Relaxed structures from a DFT study of the gas-phase reaction WCl5 + B(OH)(OSiH3)2 → W(OB(OSiH3)2)Cl4 + HCl; second reactant: a molecular model of boron's hydroxyl, surface modeled: silica

They can include metastable forms and fragments. Learned potentials proposed many of the starting structures.

A free molecule (1 B, 4 Cl, 6 H, 3 O, 2 Si and 1 W atoms, doublet), relaxed in ωB97X-D3(BJ):
17
pbc="F F F"
W 1.318 -1.064 1.944
Cl 3.466 -1.587 1.516
Cl 0.683 -2.373 0.114
Cl 1.993 0.14 3.781
Cl 0.161 -2.456 3.275
O 0.518 0.36 1.179
B -0.409 0.574 0.124
O -1.708 0.639 0.466
Si -3.03 0.811 -0.538
H -2.964 2.127 -1.216
H -4.223 0.735 0.333
H -3.038 -0.283 -1.536
O 0.047 0.73 -1.133
Si 1.495 0.457 -1.908
H 2.566 0.235 -0.909
H 1.341 -0.718 -2.791
H 1.784 1.673 -2.702

The reactants' complex (1 B, 5 Cl, 7 H, 3 O, 2 Si and 1 W atoms, doublet), relaxed in ωB97X-D3(BJ):
19
pbc="F F F"
W 1.278 0.997 2.375
Cl 1.667 2.283 0.546
Cl 3.018 1.653 3.62
Cl 0.339 -0.494 3.822
Cl -0.119 2.639 3.236
Cl 2.486 -0.75 1.447
O -0.519 0.415 1.183
H -1.329 0.638 1.666
B -0.791 -0.068 -0.114
O -2.11 -0.193 -0.412
Si -2.751 -0.722 -1.86
H -2.403 0.24 -2.933
H -2.206 -2.062 -2.182
H -4.215 -0.785 -1.668
O 0.199 -0.358 -0.953
Si 1.585 -0.767 -1.75
H 1.977 -2.136 -1.352
H 1.243 -0.745 -3.194
H 2.651 0.216 -1.476
